Relaxed structures from a DFT study of interstitial H near the interface of monoclinic HfO2(001) on amorphous SiO2

They can include metastable forms and reference structures, such as a clean host or a free molecule. Learned potentials proposed many of the starting structures, and made any amorphous part.

A periodic cell (HHf50O178Si39, net moment 1 μB), relaxed in r2SCAN:
268
Lattice="11.4649 0 0 0.1224 11.5557 0 0 0 26.6217" pbc="T T T"
O 10.497 1.859 0.124
O 0.535 4.101 0.07
O 2.896 8.655 0.126
O 7.946 8.852 0.128
O 3.458 11.34 0.102
O 1.172 6.753 0.217
O 6.174 4.176 0.302
O 2.796 2.317 0.519
O 9.652 5.33 0.534
O 0.603 9.334 0.535
O 7.471 0.268 0.643
Hf 5.696 11.427 0.692
O 5.457 7.023 0.808
Hf 3.543 6.793 1.003
Hf 10.008 9.04 0.997
Hf 0.792 2.256 1.236
Hf 7.772 4.515 1.253
Hf 9.138 0.81 1.426
Hf 4.745 3.207 1.379
Hf 0.142 5.607 1.598
Hf 2.424 10.123 1.575
Hf 6.834 8.014 1.7
O 1.207 0.339 1.792
O 8.322 2.711 1.821
O 3.626 4.899 1.764
O 5.864 9.755 1.903
O 10.643 7.379 2.018
O 5.492 1.47 2.36
O 10.147 10.714 2.422
O 7.767 6.19 2.478
O 0.93 3.799 2.555
O 3.311 8.385 2.601
O 8.628 8.699 2.748
O 10.829 1.774 2.752
O 6.309 4.05 2.825
O 1.714 6.304 2.812
O 3.873 10.993 2.802
O 3.569 2.873 3.248
O 8.165 0.588 3.318
O 10.35 5.146 3.252
O 1.26 9.762 3.29
O 5.922 7.618 3.531
Hf 0.223 0.028 3.673
Hf 7.157 2.326 3.699
Hf 2.643 4.639 3.704
Hf 9.51 6.999 3.734
Hf 4.858 9.38 3.773
Hf 3.992 1.079 4.05
Hf 1.793 7.96 4.148
Hf 8.685 10.328 4.129
Hf 10.877 3.377 4.169
Hf 6.343 5.712 4.186
O 1.953 0.81 4.422
O 8.869 3.075 4.509
O 4.34 5.437 4.471
O 6.674 10.068 4.478
O 11.247 7.586 4.582
O 5.889 1.337 5.052
O 1.331 3.661 5.104
O 8.242 5.954 5.132
O 10.569 10.577 5.077
O 3.672 8.272 5.186
O 11.157 1.491 5.34
O 6.611 3.802 5.381
O 2.081 6.111 5.41
O 8.971 8.415 5.402
O 4.392 10.746 5.379
O 3.616 2.052 5.928
O 1.386 9.006 5.935
O 10.518 4.394 5.988
O 8.302 11.295 5.985
O 5.981 6.603 6.081
Hf 1.607 1.762 6.289
Hf 6.298 10.982 6.33
Hf 8.49 4.068 6.36
Hf 3.951 6.385 6.381
Hf 10.872 8.661 6.362
Hf 9.918 0.457 6.748
Hf 5.349 2.76 6.732
Hf 0.791 5.113 6.782
Hf 7.718 7.379 6.815
Hf 3.132 9.673 6.772
O 8.954 2.237 7.126
O 4.358 4.533 7.105
O 6.733 9.155 7.13
O 2.165 11.467 7.065
O 11.34 6.907 7.251
O 6.232 1.058 7.69
O 1.665 3.396 7.702
O 10.904 10.3 7.691
O 8.611 5.679 7.781
O 4.038 7.976 7.797
O 0.129 1.326 7.914
O 7.025 3.655 7.97
O 2.469 5.959 8.024
O 4.799 10.53 7.982
O 9.371 8.233 8.084
O 2.015 9.307 8.526
O 8.914 0.135 8.64
O 4.304 2.444 8.574
O 11.217 4.798 8.638
O 6.71 7.096 8.701
Hf 3.351 4.236 8.946
Hf 1.087 11.123 8.871
Hf 7.906 1.901 8.965
Hf 5.699 8.84 8.994
Hf 10.254 6.557 9.096
Hf 4.734 0.603 9.326
Hf 0.164 2.949 9.323
Hf 7.152 5.237 9.415
Hf 9.415 9.848 9.435
Hf 2.555 7.566 9.453
O 2.712 0.23 9.707
O 9.648 2.627 9.749
O 5.105 4.987 9.764
O 7.421 9.597 9.779
O 0.562 7.155 9.978
O 6.613 0.785 10.279
O 2.063 3.151 10.279
O 11.312 10.132 10.298
O 0.399 1.051 10.435
O 9.001 5.468 10.425
O 4.453 7.757 10.422
O 7.25 3.424 10.498
O 2.835 5.593 10.604
O 5.132 10.21 10.615
O 9.748 7.992 10.799
O 4.355 1.545 11.128
O 2.185 8.848 11.118
O 11.286 3.824 11.253
O 9.064 10.844 11.324
Hf 2.321 1.333 11.425
O 6.746 6.134 11.495
Hf 9.184 3.595 11.562
Hf 4.762 5.881 11.588
Hf 0.206 8.262 11.712
Hf 7.082 10.461 11.688
Hf 10.683 0.15 11.835
Hf 6.246 2.188 11.808
Hf 1.558 4.58 12.005
Hf 3.893 9.367 12.018
O 5.1 3.891 12.405
Hf 8.433 7 12.368
O 7.489 8.73 12.414
O 1.534 6.844 12.544
O 2.867 11.109 12.472
O 2.617 2.916 12.809
O 0.19 10.101 12.83
O 0.852 0.841 12.91
O 9.717 1.682 12.898
O 7.277 0.642 12.97
O 9.394 4.992 13.047
O 4.113 7.559 12.995
O 7.646 3.095 13.11
O 3.321 5.28 13.222
O 10.541 7.144 13.188
O 5.405 10.562 13.155
Si 4.068 3.215 13.494
Si 1.537 10.902 13.511
O 4.892 1.704 13.609
O 0.504 4.801 13.642
Si 2.781 6.768 13.582
Si 8.293 1.724 13.706
Si 10.621 5.617 13.917
O 2.239 9.33 13.91
Si 5.08 0.173 14.27
O 8.035 6.853 14.346
O 3.989 3.605 15.02
O 10.181 11.018 15.026
O 2.359 7.123 15.111
O 1.414 11.377 15.122
O 3.899 11.362 15.111
H 10.727 0.132 15.217
O 8.228 1.757 15.334
Si 1.785 8.632 15.34
O 6.183 0.274 15.432
O 10.459 5.437 15.524
O 0.19 8.736 15.524
O 9.025 8.859 15.719
Si 8.148 7.494 15.804
Si 10.376 9.674 15.94
Si 2.686 11.055 16.097
Si 6.919 1.428 16.279
O 6.69 7.833 16.394
O 6.008 2.765 16.495
Si 4.611 3.6 16.492
O 2.546 9.479 16.494
O 4.76 5.159 16.87
O 8.804 6.596 17.013
Si 10.183 5.765 17.081
O 2.711 0.35 17.422
O 3.475 2.924 17.411
O 10.584 10.129 17.474
O 11.433 6.652 17.643
O 4.489 7.739 17.628
O 7.22 0.802 17.738
Si 6.005 8.337 17.753
O 6.272 9.928 17.825
Si 4.096 6.188 17.937
O 2.502 6.013 18.025
O 10.049 4.532 18.167
Si 2.922 1.699 18.28
Si 7.087 11.044 18.681
O 1.461 2.031 18.849
Si 1.111 6.368 18.759
Si 10.193 10.533 18.984
O 6.554 7.744 19.174
O 8.576 10.591 19.162
O 10.81 0.379 19.316
O 4.791 5.778 19.34
O 4.029 1.439 19.401
Si 10.664 4.337 19.688
O 0.614 5.136 19.687
O 1.327 7.679 19.66
Si 0.344 1.509 19.9
O 6.109 11.314 19.949
O 10.8 9.412 19.985
O 10.885 2.806 20.146
Si 6.034 6.503 20.072
O 7.268 5.499 20.292
Si 0.772 8.9 20.532
O 1.888 10.087 20.466
Si 4.856 0.732 20.584
O 9.71 4.943 20.848
O 1.158 0.954 21.208
O 5.744 1.837 21.34
O 3.707 0.021 21.518
Si 8.251 5.061 21.501
O 5.44 6.908 21.535
Si 2.231 11.227 21.581
O 5.162 4.27 21.985
O 7.686 3.631 22.085
O 0.599 8.47 22.087
Si 6.177 3.046 22.297
Si 5.007 5.765 22.601
O 8.253 6.219 22.659
O 1.771 10.609 23.031
O 3.524 5.899 23.162
Si 0.79 9.344 23.433
O 6.003 2.44 23.801
O 5.994 5.85 23.881
Si 7.391 6.623 23.99
O 10.82 9.836 23.969
O 10.132 0.715 24.346
O 7.113 8.184 24.267
O 11.226 3.005 24.434
O 1.725 4.662 24.385
O 8.307 10.409 24.51
O 3.512 1.441 24.587
Si 3.225 5.187 24.597
O 1.373 8.421 24.622
O 10.736 5.533 24.768
Si 9.832 10.773 24.82
Si 4.805 2.428 24.871
O 4.167 3.902 24.922
Si 0.338 4.373 25.081
Si 11.09 1.63 25.224
O 8.168 6.041 25.292
Si 7.287 9.425 25.309
O 1.126 1.087 25.689
O 5.959 10.222 25.725
O 3.454 6.208 25.769
Si 9.701 6.244 25.782
Si 2.762 1.107 25.988
O 10.148 7.756 26.014
Si 1.397 8.237 26.22
O 5.239 1.841 26.341
O 9.992 10.782 26.439

A periodic cell (HHf50O178Si39, charge -2, net moment 1 μB), relaxed in r2SCAN:
268
Lattice="11.4649 0 0 0.1224 11.5557 0 0 0 26.6217" pbc="T T T"
O 10.532 1.822 0.118
O 0.518 4.135 0.097
O 2.887 8.655 0.131
O 7.926 8.83 0.1
O 3.472 11.323 0.102
O 1.183 6.748 0.216
O 6.116 4.193 0.276
O 2.757 2.29 0.446
O 9.604 5.327 0.532
O 0.581 9.322 0.537
O 7.459 0.263 0.601
Hf 5.698 11.426 0.674
O 5.413 7.011 0.843
Hf 3.489 6.781 1.026
Hf 9.986 9.036 0.987
Hf 7.719 4.512 1.232
Hf 0.816 2.256 1.32
Hf 9.151 0.808 1.396
Hf 4.709 3.193 1.358
Hf 0.104 5.602 1.595
Hf 2.415 10.118 1.584
O 3.583 4.874 1.745
Hf 6.805 8.012 1.692
O 1.179 0.297 1.769
O 8.244 2.699 1.763
O 5.845 9.757 1.886
O 10.621 7.387 2.006
O 5.457 1.464 2.331
O 10.122 10.693 2.397
O 7.733 6.184 2.465
O 0.892 3.883 2.577
O 3.31 8.383 2.601
O 10.634 1.768 2.702
O 8.6 8.692 2.729
O 6.262 4.046 2.802
O 1.72 6.332 2.787
O 3.855 10.988 2.809
O 3.503 2.85 3.216
O 10.317 5.157 3.248
O 8.12 0.572 3.278
O 1.247 9.761 3.286
O 5.912 7.626 3.532
Hf 0.231 0.091 3.628
Hf 7.144 2.317 3.657
Hf 2.608 4.642 3.696
Hf 9.495 6.997 3.719
Hf 4.845 9.384 3.776
Hf 3.97 1.075 4.046
Hf 10.883 3.343 4.129
Hf 1.778 7.976 4.138
Hf 8.681 10.335 4.099
Hf 6.319 5.71 4.165
O 1.978 0.729 4.486
O 8.843 3.084 4.461
O 4.319 5.436 4.452
O 6.662 10.071 4.458
O 11.231 7.594 4.568
O 5.871 1.344 5.022
O 1.337 3.646 5.109
O 8.219 5.962 5.109
O 10.561 10.594 5.061
O 3.654 8.279 5.183
O 11.163 1.507 5.32
O 6.59 3.812 5.356
O 2.062 6.108 5.394
O 8.958 8.419 5.386
O 4.39 10.744 5.388
O 3.606 2.066 5.917
O 10.506 4.394 5.941
O 1.371 9.013 5.938
O 8.289 11.306 5.943
O 5.962 6.602 6.063
Hf 1.601 1.745 6.295
Hf 8.486 4.076 6.305
Hf 10.858 8.663 6.349
Hf 6.293 10.983 6.311
Hf 3.929 6.389 6.364
Hf 9.919 0.442 6.706
Hf 5.333 2.766 6.701
Hf 0.773 5.089 6.761
Hf 7.707 7.378 6.787
Hf 3.105 9.691 6.782
O 8.937 2.236 7.058
O 4.345 4.537 7.096
O 6.715 9.149 7.101
O 2.165 11.481 7.118
O 11.342 6.904 7.224
O 6.212 1.071 7.646
O 1.656 3.383 7.708
O 8.593 5.678 7.736
O 10.9 10.299 7.694
O 4.017 7.98 7.78
O 0.095 1.318 7.91
O 7.021 3.657 7.941
O 2.457 5.953 8.011
O 4.794 10.536 7.984
O 9.366 8.221 8.061
O 8.873 0.131 8.547
O 2.002 9.315 8.54
O 4.288 2.443 8.558
O 11.178 4.775 8.579
O 6.691 7.08 8.673
Hf 7.906 1.911 8.871
Hf 3.327 4.229 8.932
Hf 1.047 11.141 8.934
Hf 5.695 8.846 8.972
Hf 10.266 6.556 9.066
Hf 4.703 0.616 9.328
Hf 0.132 2.928 9.337
Hf 7.146 5.236 9.371
Hf 2.551 7.574 9.437
Hf 9.428 9.874 9.406
O 2.694 0.216 9.731
O 9.602 2.619 9.727
O 7.415 9.578 9.73
O 5.118 4.947 9.751
O 0.567 7.126 9.973
O 6.613 0.868 10.224
O 2.038 3.159 10.283
O 8.971 5.513 10.349
O 11.314 10.074 10.328
O 4.467 7.755 10.391
O 0.372 1.064 10.475
O 7.32 3.364 10.492
O 2.849 5.6 10.586
O 5.138 10.224 10.603
O 9.746 7.992 10.804
O 4.32 1.545 11.126
O 2.202 8.819 11.119
O 9.014 10.912 11.149
O 11.264 3.994 11.161
Hf 2.248 1.31 11.451
O 6.759 6.138 11.476
Hf 9.179 3.685 11.567
Hf 4.779 5.886 11.552
Hf 7.073 10.486 11.634
Hf 0.211 8.277 11.7
Hf 6.203 2.211 11.813
Hf 1.541 4.606 11.966
Hf 3.907 9.366 12.021
Hf 10.535 0.102 12.1
Hf 8.432 7.052 12.349
O 5.101 3.909 12.395
O 7.484 8.766 12.399
O 9.801 2 12.5
O 2.858 11.082 12.467
O 1.557 6.843 12.576
O 7.165 0.668 12.811
O 2.582 2.934 12.793
O 0.233 10.002 12.93
O 0.863 0.792 12.965
O 7.73 2.951 12.995
O 9.363 5.065 13.026
O 4.162 7.526 12.952
O 3.34 5.251 13.196
O 10.55 7.17 13.197
O 5.368 10.557 13.156
Si 4.026 3.274 13.476
Si 1.556 10.858 13.549
Si 8.5 1.481 13.601
O 4.868 1.754 13.59
O 0.476 4.793 13.61
Si 2.836 6.75 13.567
O 9.384 0.075 13.724
Si 10.619 5.641 13.9
O 2.361 9.293 13.928
Si 5.094 0.217 14.228
O 8.023 6.885 14.335
O 3.966 3.638 15.013
O 2.547 7.08 15.127
O 3.928 11.502 15.134
O 8.23 1.848 15.238
O 1.451 11.279 15.165
O 6.241 0.282 15.347
H 10.497 10.709 15.322
Si 1.971 8.587 15.372
O 10.454 5.419 15.504
O 0.397 8.56 15.67
Si 8.176 7.414 15.83
O 9.217 8.65 15.873
Si 10.569 9.492 16.085
Si 2.752 11.051 16.105
Si 6.972 1.461 16.174
O 6.737 7.853 16.406
O 5.988 2.748 16.47
Si 4.598 3.578 16.476
O 2.753 9.465 16.488
O 4.735 5.129 16.905
O 8.69 6.373 17.006
Si 10.129 5.653 17.067
O 3.445 2.897 17.376
O 2.728 0.306 17.47
O 7.254 0.805 17.646
O 4.505 7.717 17.604
O 11.334 6.579 17.665
Si 6.009 8.34 17.742
O 10.707 9.88 17.658
O 6.253 9.936 17.804
Si 4.068 6.186 17.935
O 2.463 6.057 18.026
O 10.056 4.405 18.147
Si 2.901 1.69 18.271
Si 7.094 11.075 18.605
O 1.429 2.02 18.82
Si 1.047 6.344 18.75
Si 10.191 10.48 19.05
O 8.567 10.59 19.117
O 6.534 7.756 19.18
O 10.798 0.351 19.306
O 3.99 1.5 19.428
O 4.744 5.802 19.356
O 1.193 7.663 19.65
Si 10.656 4.277 19.679
O 0.602 5.087 19.676
Si 0.34 1.472 19.886
O 6.115 11.377 19.87
Si 6.007 6.513 20.069
O 10.885 2.763 20.186
O 10.725 9.456 20.194
O 7.238 5.498 20.273
O 1.87 10.028 20.458
Si 4.848 0.74 20.552
Si 0.723 8.873 20.581
O 9.68 4.914 20.805
O 1.181 0.911 21.173
O 5.721 1.823 21.354
Si 8.228 5.051 21.474
O 5.431 6.912 21.54
O 3.843 11.518 21.462
Si 2.243 11.179 21.553
O 5.139 4.269 21.965
O 7.661 3.625 22.061
O 0.64 8.406 22.128
Si 6.152 3.046 22.294
Si 4.99 5.76 22.596
O 8.242 6.21 22.631
O 1.795 10.578 23.009
O 3.512 5.909 23.159
Si 0.803 9.332 23.445
O 5.988 2.456 23.8
O 5.991 5.828 23.863
O 10.827 9.846 23.938
Si 7.38 6.616 23.968
O 7.097 8.177 24.233
O 10.118 0.722 24.343
O 1.692 4.737 24.396
O 11.322 2.957 24.457
O 8.309 10.384 24.475
O 3.518 1.403 24.565
Si 3.207 5.204 24.603
O 1.376 8.422 24.638
O 10.681 5.467 24.761
Si 9.828 10.773 24.796
Si 4.778 2.421 24.863
O 4.117 3.885 24.881
Si 0.332 4.358 25.111
Si 11.138 1.575 25.237
O 8.146 6.036 25.27
Si 7.278 9.417 25.286
O 1.135 0.89 25.574
O 5.951 10.214 25.689
O 3.481 6.212 25.771
Si 9.678 6.223 25.775
Si 2.731 1.05 25.951
O 10.142 7.731 25.992
Si 1.388 8.236 26.236
O 5.233 1.847 26.325
O 9.98 10.759 26.41

A periodic cell (HHf50O178Si39, charge +1), relaxed in r2SCAN:
268
Lattice="11.4649 0 0 0.1224 11.5557 0 0 0 26.6217" pbc="T T T"
O 10.49 1.841 0.109
O 0.532 4.079 0.054
O 2.896 8.633 0.11
O 7.945 8.839 0.118
O 3.452 11.319 0.092
O 1.173 6.732 0.209
O 6.162 4.152 0.295
O 2.793 2.295 0.508
O 9.649 5.306 0.528
O 0.602 9.312 0.517
O 7.465 0.256 0.623
Hf 5.693 11.407 0.664
O 5.465 7.004 0.782
Hf 3.552 6.773 0.973
Hf 10.008 9.018 0.977
Hf 0.787 2.234 1.215
Hf 7.766 4.495 1.237
Hf 9.135 0.788 1.403
Hf 4.732 3.183 1.36
Hf 0.138 5.584 1.577
Hf 2.418 10.099 1.554
Hf 6.833 7.997 1.68
O 1.201 0.315 1.781
O 8.316 2.691 1.814
O 3.624 4.884 1.76
O 5.859 9.736 1.893
O 10.643 7.358 2.012
O 5.484 1.452 2.352
O 10.142 10.694 2.412
O 0.923 3.776 2.541
O 7.761 6.17 2.466
O 3.304 8.36 2.587
O 10.824 1.752 2.737
O 8.625 8.675 2.737
O 6.306 4.03 2.82
O 1.697 6.278 2.813
O 3.862 10.968 2.795
O 3.554 2.847 3.233
O 10.337 5.118 3.235
O 8.15 0.56 3.295
O 1.251 9.735 3.276
O 5.908 7.588 3.512
Hf 0.219 0.002 3.65
Hf 7.15 2.299 3.677
Hf 2.637 4.615 3.685
Hf 9.507 6.972 3.712
Hf 4.851 9.353 3.752
Hf 3.986 1.055 4.026
Hf 10.87 3.354 4.144
Hf 1.786 7.934 4.127
Hf 8.681 10.307 4.103
Hf 6.334 5.691 4.165
O 1.948 0.783 4.415
O 8.864 3.04 4.509
O 4.335 5.403 4.474
O 6.672 10.032 4.473
O 11.241 7.554 4.579
O 5.879 1.311 5.041
O 1.319 3.633 5.095
O 8.232 5.927 5.12
O 10.562 10.546 5.066
O 3.664 8.242 5.175
O 11.151 1.463 5.328
O 6.606 3.777 5.383
O 2.074 6.081 5.41
O 8.965 8.387 5.396
O 4.389 10.717 5.37
O 3.609 2.037 5.915
O 1.381 8.982 5.925
O 10.51 4.387 5.963
O 8.295 11.298 5.955
O 5.975 6.588 6.071
Hf 1.601 1.736 6.267
Hf 8.49 4.057 6.333
Hf 10.87 8.631 6.344
Hf 6.298 10.956 6.305
Hf 3.945 6.36 6.366
Hf 9.921 0.419 6.717
Hf 5.336 2.734 6.709
Hf 3.127 9.646 6.749
Hf 0.786 5.077 6.762
Hf 7.713 7.355 6.793
O 8.989 2.236 7.145
O 4.365 4.513 7.117
O 6.736 9.132 7.132
O 2.162 11.443 7.057
O 11.34 6.876 7.256
O 6.233 1.039 7.678
O 1.658 3.369 7.697
O 10.901 10.278 7.676
O 8.598 5.663 7.77
O 4.033 7.953 7.791
O 0.118 1.298 7.907
O 7.033 3.63 7.978
O 2.462 5.929 8.026
O 4.798 10.51 7.971
O 9.368 8.207 8.079
O 2.01 9.279 8.514
O 8.873 0.088 8.589
O 4.299 2.412 8.566
O 11.165 4.736 8.617
O 6.702 7.057 8.706
Hf 7.914 1.874 8.902
Hf 3.344 4.206 8.934
Hf 1.092 11.095 8.852
Hf 5.694 8.816 8.979
Hf 10.255 6.533 9.071
Hf 4.728 0.572 9.307
Hf 0.141 2.907 9.311
Hf 7.136 5.209 9.402
Hf 2.552 7.545 9.438
Hf 9.402 9.827 9.412
O 2.718 0.212 9.698
O 5.124 4.914 9.792
O 7.408 9.572 9.782
O 9.639 2.436 9.886
O 0.559 7.115 9.975
O 6.623 0.818 10.282
O 2.023 3.137 10.264
O 11.291 10.111 10.278
O 0.424 1.016 10.42
O 8.998 5.396 10.386
O 4.454 7.732 10.416
O 7.341 3.302 10.521
O 2.856 5.567 10.598
O 5.122 10.202 10.601
O 9.736 7.954 10.796
O 4.336 1.547 11.112
O 2.178 8.834 11.102
O 11.267 3.848 11.233
O 9.044 10.851 11.298
Hf 2.3 1.318 11.418
O 6.761 6.111 11.499
Hf 9.222 3.667 11.578
Hf 4.764 5.883 11.586
Hf 0.2 8.249 11.699
Hf 7.065 10.462 11.669
Hf 10.674 0.14 11.801
Hf 6.159 2.189 11.806
Hf 1.552 4.588 11.988
Hf 3.875 9.363 12.013
O 5.077 3.886 12.413
Hf 8.415 7.03 12.402
O 7.472 8.744 12.432
O 1.539 6.825 12.525
O 2.845 11.103 12.462
O 9.678 1.69 12.828
O 2.59 2.922 12.787
O 0.175 10.094 12.803
O 7.241 0.683 12.911
O 0.825 0.837 12.898
O 7.655 3.095 13.028
O 4.103 7.55 12.99
O 9.409 5.01 13.059
O 5.389 10.583 13.128
O 3.32 5.265 13.228
O 10.546 7.156 13.195
Si 4.018 3.247 13.51
Si 1.512 10.895 13.504
O 4.85 1.716 13.6
O 0.502 4.802 13.63
Si 2.774 6.759 13.583
Si 8.276 1.734 13.674
Si 10.64 5.64 13.938
O 2.22 9.32 13.893
Si 5.049 0.179 14.259
O 8.042 6.86 14.361
O 3.933 3.587 15.043
O 10.161 11.019 14.984
O 2.337 7.119 15.102
O 3.882 11.34 15.098
O 1.399 11.373 15.108
H 10.676 0.156 15.201
O 8.209 1.771 15.294
Si 1.766 8.631 15.334
O 6.176 0.285 15.393
O 10.472 5.446 15.533
O 0.17 8.741 15.506
O 9.014 8.871 15.726
Si 8.15 7.5 15.827
Si 10.365 9.691 15.928
Si 2.667 11.055 16.092
Si 6.906 1.433 16.258
O 6.686 7.82 16.401
O 5.999 2.771 16.461
Si 4.599 3.604 16.501
O 2.526 9.478 16.485
O 4.76 5.168 16.848
O 8.818 6.6 17.022
Si 10.197 5.77 17.098
O 2.703 0.368 17.399
O 3.489 2.935 17.448
O 10.592 10.179 17.444
O 11.448 6.658 17.647
O 4.484 7.743 17.625
O 7.213 0.801 17.709
Si 6 8.339 17.756
O 6.275 9.93 17.804
Si 4.102 6.188 17.932
O 2.51 6.003 18.018
O 10.063 4.533 18.173
Si 2.921 1.696 18.29
Si 7.091 11.043 18.665
Si 1.127 6.366 18.765
O 1.462 2.028 18.858
Si 10.202 10.542 18.97
O 8.583 10.596 19.136
O 6.552 7.752 19.177
O 10.816 0.38 19.332
O 4.81 5.769 19.323
O 4.026 1.403 19.401
Si 10.677 4.337 19.699
O 0.625 5.137 19.692
O 1.354 7.678 19.657
Si 0.352 1.508 19.917
O 10.81 9.398 19.941
O 6.119 11.303 19.937
Si 6.042 6.501 20.069
O 10.895 2.807 20.16
O 7.282 5.503 20.288
Si 0.778 8.9 20.516
O 1.887 10.091 20.461
Si 4.862 0.71 20.584
O 9.719 4.944 20.852
O 1.172 0.954 21.22
O 5.751 1.82 21.33
O 3.718 0.001 21.526
Si 8.256 5.052 21.498
O 5.44 6.896 21.53
Si 2.239 11.219 21.586
O 5.166 4.254 21.968
O 7.69 3.619 22.072
O 0.587 8.469 22.068
Si 6.182 3.032 22.283
Si 5.005 5.747 22.587
O 8.254 6.199 22.667
O 1.773 10.592 23.032
O 3.519 5.875 23.143
Si 0.789 9.327 23.422
O 6.002 2.427 23.79
O 5.984 5.827 23.875
Si 7.381 6.597 23.989
O 10.822 9.814 23.972
O 10.126 0.695 24.333
O 7.108 8.159 24.263
O 11.223 2.984 24.416
O 1.715 4.65 24.367
O 8.304 10.388 24.499
O 3.509 1.416 24.572
Si 3.218 5.163 24.574
O 1.371 8.392 24.604
O 10.723 5.509 24.757
Si 9.828 10.754 24.808
Si 4.8 2.407 24.852
O 4.153 3.876 24.914
Si 0.331 4.353 25.063
Si 11.085 1.611 25.207
O 8.152 6.017 25.3
Si 7.285 9.404 25.294
O 1.121 1.072 25.683
O 3.451 6.183 25.75
O 5.955 10.197 25.712
Si 9.69 6.217 25.772
Si 2.759 1.086 25.972
O 10.142 7.728 26.008
Si 1.397 8.213 26.201
O 5.231 1.818 26.327
O 9.986 10.765 26.431
